Relaxed point defects in SnB2O5 (P21/c)

Each is one defect in a periodic cell, named by the atoms that it adds and removes. Nearby atoms may have rearranged, and its site needn't be the most stable one. Unless it was free, the lattice is the bulk crystal's, which may come from another functional.

B in place of one O atom (B33O79Sn16, charge +2, atomic moments summing to 0.7 μB), loosely relaxed in r2SCAN:
128
Lattice="8.7572 -6.9674 -0.0062 -8.7572 -6.9674 0.0062 0.0845 -6.9674 -8.895" pbc="T T T"
O 3.176 -16.953 -8.865
O 5.427 -11.17 -8.656
O 1.131 -18.516 -8.56
B 2.592 -18.274 -8.642
O -3.343 -11.112 -8.603
O 1.094 -11.123 -8.643
O 5.973 -15.422 -8.458
O -2.724 -15.515 -8.36
O 1.496 -15.43 -8.383
O 1.585 -8.406 -8.41
B -2.279 -12.047 -8.222
B 2.128 -12.042 -8.226
B 6.518 -12.013 -8.23
O -2.925 -13.213 -7.6
O 1.487 -13.181 -7.532
O 5.939 -13.188 -7.508
B -7.262 -12.591 -7.542
B -2.31 -14.508 -7.387
B 2.076 -14.503 -7.383
O 3.52 -14.501 -7.355
B 6.509 -14.519 -7.425
Sn 4.465 -9.683 -7.398
Sn 0.082 -9.64 -7.381
B 2.101 -7.553 -7.386
Sn -0.044 -16.466 -7.277
O -0.874 -14.474 -7.292
O -5.255 -14.449 -7.303
Sn -4.162 -9.507 -7.277
O -0.839 -7.626 -7.344
O -1.347 -18.349 -7.247
O -5.954 -11.824 -7.213
O -1.32 -11.567 -7.197
O 3.076 -11.506 -7.22
O -2.958 -8.078 -6.167
O -2.982 -14.966 -6.123
O 1.438 -14.989 -6.134
O 1.435 -8.04 -6.13
O 0.948 -17.735 -6.007
Sn 0.018 -13.086 -5.954
Sn 4.411 -13.096 -5.989
O -3.448 -11.066 -6.037
B -2.002 -11.073 -5.954
O 0.963 -10.997 -6.037
B 2.395 -11.028 -5.967
O 5.329 -11.03 -6.027
B 6.765 -11.028 -5.975
Sn -4.338 -13.158 -5.918
B -6.439 -10.971 -5.887
O -5.702 -9.743 -5.878
Sn 0.02 -6.269 -5.898
O -1.41 -9.756 -5.81
O 3.011 -9.72 -5.783
O -1.436 -16.665 -5.721
B 2.394 -15.529 -5.155
B -2.04 -15.488 -5.088
B -2.01 -8.609 -5.118
B 2.386 -8.575 -5.096
O 2.876 -11.994 -4.989
O 7.287 -12.012 -5.015
O -1.517 -11.982 -4.934
O -5.944 -11.948 -4.923
O 3.465 -14.662 -4.777
O -0.966 -14.607 -4.708
O -0.959 -7.714 -4.714
O 3.426 -7.665 -4.704
O 1.03 -13.259 -4.194
O -3.31 -6.295 -4.211
O -3.355 -13.236 -4.137
O 1.025 -6.303 -4.096
O -7.141 -8.957 -3.978
O -2.82 -8.955 -3.956
O 1.618 -8.937 -3.879
O 5.945 -8.879 -3.914
B 2.1 -12.376 -3.818
B -2.303 -12.339 -3.754
B -2.237 -5.409 -3.835
B 2.068 -5.403 -3.726
O 5.907 -11.177 -3.219
O -2.928 -11.191 -3.066
O 1.483 -11.223 -3.126
B 6.488 -9.848 -2.983
Sn -4.327 -7.792 -2.961
O 1.486 -4.229 -3.013
Sn 0.09 -14.762 -2.944
O 3.05 -12.952 -2.859
B -6.681 -9.852 -2.928
B -2.327 -9.871 -2.929
O -0.89 -9.89 -2.883
B 2.089 -9.93 -2.901
O 7.905 -9.874 -2.89
Sn 0.052 -7.805 -2.911
Sn 4.414 -7.781 -2.907
O -5.254 -9.874 -2.847
O 3.519 -9.92 -2.766
O -1.311 -5.913 -2.776
O -1.333 -12.85 -2.737
O 3.036 -5.967 -2.72
Sn 4.598 -11.333 -1.657
O -2.977 -9.37 -1.682
O 5.791 -9.446 -1.698
O -7.366 -9.283 -1.711
O 0.979 -13.334 -1.584
Sn -0.065 -11.336 -1.6
O 1.37 -9.525 -1.621
O -3.419 -6.404 -1.632
O 5.312 -6.447 -1.567
B -6.348 -6.345 -1.57
B -2.02 -13.381 -1.493
Sn -4.417 -11.281 -1.517
O 0.938 -6.477 -1.534
B -1.991 -6.398 -1.525
Sn -0.011 -4.298 -1.51
O 7.357 -7.726 -1.379
B 2.355 -6.452 -1.45
O -1.394 -7.704 -1.319
O -5.741 -7.628 -1.285
O 2.956 -7.815 -1.249
B -2.019 -8.882 -0.669
B 6.73 -8.875 -0.696
B -6.421 -8.781 -0.669
O -5.75 -5.236 -0.708
B 2.193 -8.89 -0.609
O -1.526 -12.436 -0.483
O 2.844 -5.48 -0.485
O -1.573 -5.407 -0.533
O -0.927 -9.786 -0.283
O -5.412 -9.729 -0.261
O -1.003 -2.81 -0.266

B in place of one O atom (B33O79Sn16, charge +4, atomic moments summing to 0.9 μB), loosely relaxed in r2SCAN:
128
Lattice="8.7572 -6.9674 -0.0062 -8.7572 -6.9674 0.0062 0.0845 -6.9674 -8.895" pbc="T T T"
O -3.146 -18.135 -8.746
O 1.116 -11.17 -8.627
O -3.333 -11.071 -8.568
O 1.032 -18.664 -8.513
B 2.516 -18.492 -8.468
O -2.749 -15.478 -8.364
O 1.476 -15.473 -8.384
O 6.063 -15.416 -8.427
O 1.638 -8.505 -8.328
B 2.161 -12.078 -8.196
B -2.278 -12.014 -8.194
B 6.572 -12.046 -8.182
O -2.916 -13.178 -7.556
O 1.515 -13.217 -7.488
O 5.908 -13.165 -7.54
B 2.055 -14.558 -7.37
O -5.177 -14.498 -7.352
B -2.307 -14.488 -7.373
B 6.534 -14.468 -7.417
Sn 0.051 -9.765 -7.391
Sn 4.528 -9.702 -7.413
Sn -0.035 -16.503 -7.296
O 3.5 -14.575 -7.334
O -0.875 -14.467 -7.291
Sn -4.215 -9.557 -7.276
B 2.284 -7.858 -7.3
O -0.771 -7.455 -7.305
O -1.303 -18.413 -7.189
O -1.309 -11.529 -7.176
O 3.106 -11.529 -7.185
O -5.741 -11.778 -7.141
O -2.947 -8.013 -6.19
O 1.38 -15.059 -6.124
O -2.976 -14.97 -6.118
O -7.819 -11.13 -6.054
O 1.541 -7.758 -6.124
Sn 4.368 -13.151 -5.98
O -3.408 -11.011 -5.985
O 0.972 -11.022 -6.014
O 5.335 -11.003 -6.044
Sn -4.323 -13.118 -5.919
Sn 0.024 -13.116 -5.927
B -6.38 -11.142 -5.947
B -1.98 -11.019 -5.917
B 2.405 -11.024 -5.94
B 6.753 -11.008 -5.937
O -5.803 -9.797 -5.878
O -1.386 -9.684 -5.819
O 2.952 -9.664 -5.839
Sn -0.029 -6.136 -5.824
O -1.405 -16.663 -5.733
B 2.365 -15.606 -5.148
B -2.048 -15.486 -5.098
B -2.032 -8.53 -5.143
B 2.437 -8.488 -5.062
O 2.88 -12.007 -4.952
O 7.234 -11.964 -4.951
O -5.863 -11.992 -4.874
O -1.462 -11.926 -4.901
O 3.403 -14.688 -4.757
O -0.981 -14.601 -4.718
O 3.516 -7.66 -4.686
O -1.002 -7.613 -4.718
O -3.367 -6.271 -4.182
O 1.009 -13.283 -4.101
O -3.324 -13.184 -4.119
O -2.934 -8.914 -4.053
O 1.037 -6.258 -4.098
O -7.172 -9.037 -3.972
O 1.63 -8.853 -3.921
O 5.963 -8.886 -3.907
B 2.087 -12.378 -3.776
B -2.309 -5.376 -3.784
B -2.265 -12.311 -3.743
B 2.13 -5.407 -3.704
O 5.838 -11.17 -3.161
O 1.511 -11.146 -3.212
O -0.962 -9.573 -3.075
Sn 0.064 -14.905 -3.006
O -2.831 -11.129 -3.012
B 6.462 -9.869 -2.961
B 2.128 -9.845 -2.967
B -2.411 -9.728 -3.003
O 1.528 -4.265 -2.975
B -6.656 -9.9 -2.908
O 7.89 -9.933 -2.889
Sn -4.356 -7.761 -2.941
Sn 4.471 -7.757 -2.872
Sn 0.028 -7.665 -2.918
O 2.959 -12.959 -2.755
O -5.239 -9.899 -2.843
O 3.531 -9.874 -2.776
O -1.304 -12.853 -2.734
O 3.078 -6.005 -2.684
O -1.337 -5.879 -2.746
Sn -0.138 -10.908 -1.938
O 1.359 -9.41 -1.701
O 5.784 -9.421 -1.674
O -7.353 -9.322 -1.686
O -3.01 -9.243 -1.734
Sn 4.519 -11.29 -1.573
O -3.453 -6.36 -1.602
B -1.923 -13.423 -1.54
Sn -4.386 -11.309 -1.531
O 0.966 -6.458 -1.509
B -2.029 -6.356 -1.481
O 5.416 -6.405 -1.516
Sn 0.01 -4.338 -1.505
O 7.402 -7.772 -1.445
B 2.393 -6.478 -1.404
B -6.31 -6.397 -1.423
O 0.958 -13.463 -1.256
O -1.399 -7.636 -1.272
O 3.001 -7.831 -1.191
O -5.729 -7.697 -1.247
B -6.385 -8.867 -0.659
B 6.748 -8.885 -0.687
B -2.051 -8.799 -0.679
B 2.204 -8.93 -0.605
O -5.741 -5.374 -0.561
O -1.587 -5.369 -0.504
B 0.241 -12.613 -0.396
O 2.893 -5.511 -0.443
O -1.235 -12.651 -0.337
O -5.372 -9.808 -0.256
O -0.982 -9.746 -0.309
O -0.965 -2.81 -0.28
O 3.017 -10.078 -0.004

B in place of one Sn atom (B33O80Sn15, charge -1), loosely relaxed in r2SCAN:
128
Lattice="8.7572 -6.9674 -0.0062 -8.7572 -6.9674 0.0062 0.0845 -6.9674 -8.895" pbc="T T T"
O 1.103 -18.144 -8.686
O 1.089 -11.193 -8.678
O -3.246 -11.096 -8.602
O 5.418 -11.122 -8.65
O 1.571 -8.512 -8.483
O -2.75 -15.452 -8.395
O 1.66 -15.495 -8.373
B 2.147 -12.09 -8.293
O 6.287 -15.371 -8.215
B -6.612 -12.107 -8.238
B -2.23 -12.033 -8.203
B 6.517 -11.955 -8.208
O -7.162 -13.239 -7.635
O 1.519 -13.237 -7.646
O -2.883 -13.187 -7.535
O 5.915 -13.125 -7.515
B 2.06 -7.554 -7.458
Sn 0.046 -16.695 -7.407
O -5.231 -14.596 -7.352
B -2.279 -14.518 -7.37
B 2.149 -14.525 -7.396
Sn 0.212 -9.774 -7.394
Sn -4.205 -9.563 -7.365
Sn 4.465 -9.63 -7.379
O -0.845 -14.509 -7.312
O 3.598 -14.476 -7.327
O 3.081 -11.565 -7.258
O -1.389 -18.275 -7.25
O -5.634 -11.511 -7.245
O -1.265 -11.53 -7.194
B -2.11 -7.349 -7.16
O -0.736 -7.05 -6.745
O 1.379 -8.203 -6.223
O 1.033 -17.746 -6.086
O -2.961 -15.008 -6.136
O 1.513 -14.916 -6.119
Sn 0.065 -13.181 -5.969
Sn -4.442 -13.107 -6.038
O 0.987 -11.122 -6.033
B 2.42 -11.108 -5.986
B -6.363 -10.964 -6.032
O -3.365 -10.958 -6.037
B -1.948 -11.023 -5.957
O 5.314 -10.985 -6.015
O -2.889 -7.935 -6.039
Sn 4.463 -13.081 -5.942
B 6.79 -11.023 -5.922
O 2.999 -9.797 -5.793
O -5.647 -9.686 -5.804
O -1.334 -9.684 -5.825
O -1.383 -16.664 -5.687
B -0.203 -6.883 -5.433
B 2.343 -8.626 -5.191
B -2.021 -15.52 -5.097
B 2.431 -15.522 -5.135
B -2.021 -8.604 -5.087
O -5.972 -11.991 -5.036
O 2.895 -12.031 -4.976
O -1.484 -11.951 -4.941
O 7.197 -11.955 -4.933
O 3.384 -7.692 -4.83
O -0.972 -14.592 -4.709
O 3.477 -14.628 -4.7
O -0.947 -7.74 -4.573
O 0.793 -6.351 -4.508
O -3.397 -13.191 -4.236
O 1.034 -13.246 -4.162
O -3.347 -6.232 -4.103
O -2.816 -8.968 -3.952
O -7.145 -8.948 -3.969
O 1.576 -8.938 -3.958
B 1.898 -5.447 -3.992
O 5.926 -8.844 -3.887
B 2.103 -12.364 -3.786
B -2.311 -12.332 -3.801
B -2.286 -5.29 -3.768
O 1.33 -4.298 -3.223
O -2.924 -11.189 -3.078
O 1.48 -11.19 -3.111
O 5.824 -11.108 -3.034
B -6.722 -9.961 -3.009
B 2.084 -9.877 -2.953
Sn 4.362 -7.717 -3.01
Sn 0.068 -14.765 -2.947
O -5.303 -10.033 -2.904
B -2.333 -9.884 -2.932
O -0.894 -9.911 -2.86
O 3.502 -9.87 -2.869
B 6.415 -9.78 -2.871
O 7.849 -9.808 -2.853
Sn -4.303 -7.721 -2.921
O 2.827 -6.065 -2.946
O -1.367 -12.869 -2.771
O 3.047 -12.879 -2.788
Sn 0.079 -7.925 -2.794
O -1.338 -5.813 -2.724
O -3.021 -9.351 -1.704
O 1.4 -9.376 -1.696
O 1.387 -2.499 -1.749
O 0.95 -13.382 -1.605
O 5.795 -9.304 -1.591
O 0.884 -6.458 -1.613
B 2.311 -6.416 -1.613
O 5.28 -6.394 -1.624
Sn -0.046 -4.301 -1.579
B -2.037 -13.33 -1.513
Sn 0 -11.329 -1.529
Sn -4.397 -11.238 -1.509
Sn 4.392 -11.213 -1.485
B -6.373 -6.383 -1.535
O -3.445 -6.37 -1.545
B -2.019 -6.34 -1.503
O -5.805 -7.732 -1.401
O -1.446 -7.68 -1.372
O 2.965 -7.693 -1.351
O 7.393 -7.646 -1.313
B -6.444 -8.895 -0.719
B -2.057 -8.841 -0.677
B 2.361 -8.846 -0.655
B 6.8 -8.784 -0.604
O -5.864 -5.431 -0.555
O 2.817 -5.427 -0.645
O -1.566 -12.365 -0.512
O -1.519 -5.442 -0.471
O -5.392 -9.763 -0.283
O -0.976 -9.72 -0.34
O 3.441 -9.719 -0.266
O -0.921 -2.772 -0.262

Sn in place of one O atom (B32O79Sn17, charge +2), loosely relaxed in r2SCAN:
128
Lattice="8.7572 -6.9674 -0.0062 -8.7572 -6.9674 0.0062 0.0845 -6.9674 -8.895" pbc="T T T"
O 1.085 -18.173 -8.732
O 1.069 -11.194 -8.669
O 5.475 -11.214 -8.704
B 2.531 -18.255 -8.585
O -3.318 -11.097 -8.604
O 5.91 -15.435 -8.482
O -2.741 -15.493 -8.366
O 1.547 -15.424 -8.393
O 1.697 -8.732 -8.325
Sn -8.197 -13.3 -8.208
B 2.134 -12.064 -8.222
B -2.279 -12.045 -8.216
B 6.526 -12.005 -8.178
O -2.927 -13.194 -7.588
O 1.507 -13.192 -7.517
O 6.023 -13.204 -7.456
O -0.833 -7.84 -7.497
B 6.505 -14.595 -7.443
B -2.307 -14.493 -7.381
B 2.101 -14.505 -7.375
Sn 0.034 -9.803 -7.404
Sn 4.46 -9.69 -7.42
B 2.173 -7.761 -7.36
Sn -0.012 -16.493 -7.345
O -5.209 -14.524 -7.33
O -0.866 -14.467 -7.304
O 3.543 -14.5 -7.34
Sn -4.21 -9.591 -7.279
O -1.395 -18.244 -7.239
O -5.761 -11.573 -7.237
O -1.316 -11.554 -7.18
O 3.078 -11.509 -7.211
O -2.918 -8.105 -6.182
O 0.972 -17.757 -6.08
O 1.449 -14.981 -6.129
O -2.965 -14.925 -6.114
O 1.5 -8.007 -6.126
Sn 4.423 -13.124 -5.972
O -3.416 -11.067 -5.997
B -6.397 -10.991 -6.006
O 0.973 -11.042 -6.02
O 5.311 -10.985 -6.037
B 6.74 -10.935 -5.952
Sn -4.355 -13.152 -5.925
Sn 0.049 -13.127 -5.932
B -1.987 -11.067 -5.906
B 2.41 -11.036 -5.947
O -1.372 -9.761 -5.754
O -5.692 -9.717 -5.813
O 3.023 -9.731 -5.777
O -1.414 -16.599 -5.736
Sn -0.005 -6.07 -5.619
B -2.034 -15.456 -5.096
B 2.407 -15.529 -5.148
B -1.99 -8.599 -5.106
B 2.409 -8.571 -5.103
O -5.952 -11.999 -4.982
O 2.884 -12 -4.953
O -1.484 -11.987 -4.908
O 7.219 -11.846 -4.909
O -0.972 -14.569 -4.679
O 3.457 -14.632 -4.749
O 3.452 -7.665 -4.68
O -0.968 -7.69 -4.649
O -3.312 -6.269 -4.194
O 1.029 -13.258 -4.14
O -3.332 -13.225 -4.113
O -7.148 -8.948 -3.975
O -2.86 -8.946 -3.986
O 1.1 -6.342 -3.973
O 1.61 -8.958 -3.943
O 5.942 -8.878 -3.937
B 2.105 -12.385 -3.782
B -2.301 -5.335 -3.782
B -2.285 -12.323 -3.738
B 2.131 -5.389 -3.717
O -2.918 -11.168 -3.066
O 1.496 -11.207 -3.079
O 5.837 -11.148 -3.139
O 1.489 -4.227 -3.067
Sn 0.101 -14.821 -2.968
B -6.67 -9.865 -2.953
B -2.363 -9.828 -2.959
B 6.457 -9.83 -2.98
O -5.251 -9.88 -2.885
B 2.101 -9.882 -2.948
O 7.881 -9.871 -2.905
O -0.92 -9.822 -2.94
Sn -4.327 -7.793 -2.944
Sn 0.082 -7.824 -2.862
Sn 4.46 -7.762 -2.902
O 3.033 -12.963 -2.8
O 3.51 -9.899 -2.789
O -1.297 -12.774 -2.676
O 3.103 -5.898 -2.697
O -1.32 -5.842 -2.75
Sn -0.061 -11.141 -1.669
O 1.346 -9.364 -1.704
O 5.758 -9.368 -1.72
O -7.353 -9.334 -1.712
O -3.01 -9.32 -1.712
Sn -4.407 -11.308 -1.55
Sn 4.519 -11.295 -1.595
O -3.438 -6.383 -1.621
Sn -0.028 -4.339 -1.552
B -1.961 -13.376 -1.479
O 0.972 -13.389 -1.526
B -6.322 -6.378 -1.508
B -2.012 -6.369 -1.51
O 0.96 -6.449 -1.502
O 5.382 -6.409 -1.532
O 7.396 -7.723 -1.368
B 2.379 -6.425 -1.431
O 3.002 -7.771 -1.274
O -1.413 -7.674 -1.338
O -5.744 -7.678 -1.238
B -6.384 -8.903 -0.681
B 6.7 -8.893 -0.7
B -2.06 -8.839 -0.691
B 2.237 -8.854 -0.644
O -5.788 -5.293 -0.624
O 2.876 -5.492 -0.454
O -1.57 -5.428 -0.497
O -1.37 -12.508 -0.355
O -5.329 -9.813 -0.337
O -0.988 -9.749 -0.339
O -1.04 -2.86 -0.322
O 3.132 -9.956 -0.11

Sn in place of one O atom (B32O79Sn17, charge +4), loosely relaxed in r2SCAN:
128
Lattice="8.7572 -6.9674 -0.0062 -8.7572 -6.9674 0.0062 0.0845 -6.9674 -8.895" pbc="T T T"
O 1.073 -18.23 -8.727
O 5.457 -11.194 -8.696
B 2.527 -18.279 -8.575
O -3.318 -11.101 -8.609
O 1.107 -11.123 -8.64
O 5.894 -15.448 -8.495
O -2.765 -15.486 -8.38
O 1.52 -15.427 -8.392
Sn -8.403 -13.371 -8.406
O 1.611 -8.37 -8.366
B 2.145 -12.052 -8.203
B -2.282 -12.047 -8.218
B 6.483 -12.03 -8.183
O -2.92 -13.196 -7.569
B 6.435 -14.594 -7.455
O 1.488 -13.184 -7.521
O 5.951 -13.216 -7.496
O -0.876 -7.803 -7.455
B -2.316 -14.504 -7.388
B 2.077 -14.507 -7.381
Sn -0.016 -9.839 -7.383
Sn 4.543 -9.745 -7.396
Sn -0.008 -16.501 -7.334
O -0.878 -14.487 -7.305
O 3.514 -14.513 -7.336
O -5.228 -14.401 -7.306
Sn -4.237 -9.606 -7.29
O -1.364 -18.352 -7.238
O -5.771 -11.605 -7.227
O -1.321 -11.552 -7.179
O 3.1 -11.538 -7.185
B 2.291 -7.889 -7.222
O -2.952 -8.108 -6.197
O 0.948 -17.907 -6.063
O -2.99 -14.98 -6.134
O 1.412 -15.002 -6.132
O 1.52 -7.991 -6.085
Sn 4.385 -13.133 -5.969
O -3.424 -11.058 -5.99
B -6.386 -11.036 -5.996
O 0.981 -11.022 -6.008
O 5.347 -11.038 -6.013
B 6.773 -11 -5.955
Sn -4.311 -13.114 -5.893
Sn 0.032 -13.141 -5.929
B -1.997 -11.064 -5.901
B 2.415 -11.034 -5.94
O -1.404 -16.647 -5.755
O -1.384 -9.751 -5.76
O -5.748 -9.733 -5.837
O 3.038 -9.711 -5.809
Sn 0.102 -6.048 -5.723
B -2.042 -15.492 -5.113
B 2.386 -15.545 -5.147
B -1.992 -8.568 -5.139
O -5.906 -11.987 -4.955
O 7.29 -11.939 -4.956
B 2.447 -8.57 -5.043
O -1.476 -11.979 -4.913
O 2.87 -11.983 -4.934
O 3.436 -14.645 -4.751
O -0.932 -7.644 -4.758
O -0.984 -14.593 -4.707
O 3.479 -7.668 -4.658
O -3.306 -6.281 -4.212
O 1.02 -13.274 -4.115
O -3.306 -13.233 -4.108
O -7.157 -8.972 -3.974
O -2.832 -8.901 -3.99
O 1.103 -6.3 -4.04
O 1.626 -8.953 -3.922
O 5.953 -8.905 -3.948
B 2.088 -12.376 -3.769
B -2.262 -5.382 -3.801
B -2.27 -12.315 -3.741
B 2.151 -5.37 -3.708
O 5.887 -11.174 -3.166
O -2.904 -11.154 -3.074
O 1.478 -11.205 -3.066
Sn 0.081 -14.852 -2.997
B 6.481 -9.853 -2.995
B -2.362 -9.808 -2.972
O -0.917 -9.771 -2.96
Sn -4.31 -7.77 -2.96
O 1.511 -4.218 -3.024
B -6.665 -9.851 -2.925
B 2.103 -9.885 -2.922
O 7.907 -9.881 -2.9
Sn 0.057 -7.773 -2.906
Sn 4.473 -7.781 -2.884
O 3.026 -12.942 -2.796
O -5.246 -9.863 -2.846
O 3.516 -9.91 -2.775
O -1.302 -5.888 -2.762
O -1.283 -12.775 -2.686
O 3.104 -5.906 -2.698
Sn -0.068 -11.062 -1.672
O 1.344 -9.366 -1.693
O 5.783 -9.383 -1.733
O -7.341 -9.274 -1.691
O -3.018 -9.318 -1.718
Sn -4.418 -11.288 -1.553
Sn 4.543 -11.309 -1.611
O -3.424 -6.374 -1.628
O 5.373 -6.414 -1.551
B -1.981 -13.369 -1.516
B -6.276 -6.354 -1.493
B -2.001 -6.377 -1.507
O 0.962 -6.437 -1.53
Sn -0.007 -4.345 -1.529
O 0.999 -13.409 -1.446
B 2.385 -6.424 -1.436
O 2.996 -7.771 -1.259
O -1.408 -7.681 -1.324
O 7.416 -7.706 -1.341
O -5.682 -7.649 -1.257
B 6.695 -8.899 -0.699
B -6.36 -8.8 -0.688
B -2.072 -8.834 -0.694
B 2.229 -8.856 -0.634
O -5.762 -5.3 -0.604
O 2.866 -5.467 -0.46
O -1.559 -5.42 -0.503
O -1.434 -12.488 -0.394
O -1.012 -9.764 -0.316
O -1.026 -2.841 -0.309
O -5.41 -9.748 -0.22
O 3.11 -9.966 -0.089

Sn in place of one O atom (B32O79Sn17, charge +6), loosely relaxed in r2SCAN:
128
Lattice="8.7572 -6.9674 -0.0062 -8.7572 -6.9674 0.0062 0.0845 -6.9674 -8.895" pbc="T T T"
Sn 0.214 -20.573 -8.824
O 1.023 -18.58 -8.733
O -3.311 -18.055 -8.711
B 2.512 -18.466 -8.554
O 1.128 -11.185 -8.647
O -3.316 -11.052 -8.608
O -2.746 -15.468 -8.379
O 1.484 -15.489 -8.393
O 6.074 -15.389 -8.354
O 1.566 -8.218 -8.4
B 2.181 -12.109 -8.191
B -2.3 -12.032 -8.221
B 6.43 -11.947 -8.193
O -2.944 -13.178 -7.584
O 5.789 -13.111 -7.559
O 1.522 -13.237 -7.497
B 2.061 -14.581 -7.381
B -2.313 -14.48 -7.393
B 6.419 -14.379 -7.368
Sn 0.023 -10.005 -7.38
Sn 4.512 -9.661 -7.407
Sn -0.054 -16.487 -7.3
O 3.509 -14.596 -7.338
O -5.163 -14.516 -7.329
O -0.88 -14.458 -7.31
Sn -4.24 -9.562 -7.295
O -1.397 -18.35 -7.22
O -5.804 -11.826 -7.209
O -1.335 -11.571 -7.174
O 3.098 -11.552 -7.171
B 2.295 -7.793 -7.248
O -0.806 -7.226 -7.236
O 1.381 -15.092 -6.144
O -2.973 -14.957 -6.125
O -7.848 -11.187 -6.1
O -2.903 -7.931 -6.133
O 1.526 -7.692 -6.108
Sn 4.338 -13.108 -5.953
B -6.395 -11.188 -6.002
O 0.966 -11.09 -5.979
O -3.427 -10.996 -6.002
O 5.307 -10.94 -6.005
Sn -4.305 -13.129 -5.906
Sn 0.018 -13.14 -5.946
B -2.01 -11.023 -5.911
B 2.406 -11.026 -5.948
B 6.725 -10.96 -5.949
O -5.819 -9.843 -5.921
O -1.384 -9.676 -5.865
O 2.876 -9.636 -5.921
O -1.391 -16.635 -5.721
Sn -0.007 -6.065 -5.598
B 2.386 -15.637 -5.186
B -2.047 -15.466 -5.099
B -1.981 -8.524 -5.129
B 2.424 -8.509 -5.045
O -5.883 -12.036 -4.915
O -1.481 -11.91 -4.906
O 2.911 -11.911 -4.918
O 7.222 -11.908 -4.939
O 3.442 -14.722 -4.794
O -0.983 -14.564 -4.719
O -0.924 -7.658 -4.661
O 3.505 -7.694 -4.67
O 1.079 -13.286 -4.201
O -3.339 -6.237 -4.177
O -3.307 -13.205 -4.124
O -7.144 -9.062 -4.011
O -2.837 -8.941 -4.034
O 1.097 -6.322 -3.983
O 1.618 -8.937 -3.935
O 5.977 -8.866 -3.906
B 2.112 -12.368 -3.793
B -2.277 -12.292 -3.751
B -2.298 -5.335 -3.759
B 2.17 -5.421 -3.678
Sn 0.156 -14.881 -3.097
O 1.485 -11.22 -3.08
O 5.894 -11.12 -3.104
O -2.89 -11.155 -3.026
B -2.363 -9.803 -2.971
O -0.917 -9.757 -2.967
Sn -4.266 -7.783 -2.992
O 1.536 -4.26 -2.993
O 3.081 -12.944 -2.852
B -6.641 -9.897 -2.928
O -5.23 -9.906 -2.851
B 2.111 -9.899 -2.942
B 6.5 -9.801 -2.933
O 7.929 -9.844 -2.853
Sn 4.463 -7.787 -2.874
O 3.523 -9.903 -2.767
Sn 0.077 -7.797 -2.831
O -1.297 -5.852 -2.752
O -1.28 -12.801 -2.714
O 3.108 -5.974 -2.67
O 1.066 -13.496 -1.66
Sn -0.083 -11.038 -1.694
O 1.342 -9.418 -1.69
O -7.326 -9.284 -1.707
O -3.003 -9.269 -1.733
O 5.839 -9.3 -1.659
Sn 4.53 -11.315 -1.601
B -6.215 -6.403 -1.584
O -3.412 -6.365 -1.623
O 5.363 -6.435 -1.563
B -2.015 -13.311 -1.546
Sn -4.434 -11.301 -1.547
O 0.978 -6.466 -1.482
B -1.998 -6.355 -1.499
Sn 0.018 -4.386 -1.549
B 2.403 -6.481 -1.392
O -5.627 -7.688 -1.325
O -1.387 -7.652 -1.3
O 2.999 -7.838 -1.212
O 7.495 -7.63 -1.231
B -6.328 -8.806 -0.754
B -2.061 -8.808 -0.691
B 2.214 -8.931 -0.611
B 6.746 -8.845 -0.621
O -5.745 -5.393 -0.632
O -1.564 -5.377 -0.503
O -1.504 -12.401 -0.448
O 2.907 -5.518 -0.432
O -0.983 -9.753 -0.307
O -0.934 -2.753 -0.25
O 3.283 -2.787 -0.201
O 3.034 -10.083 -0.037
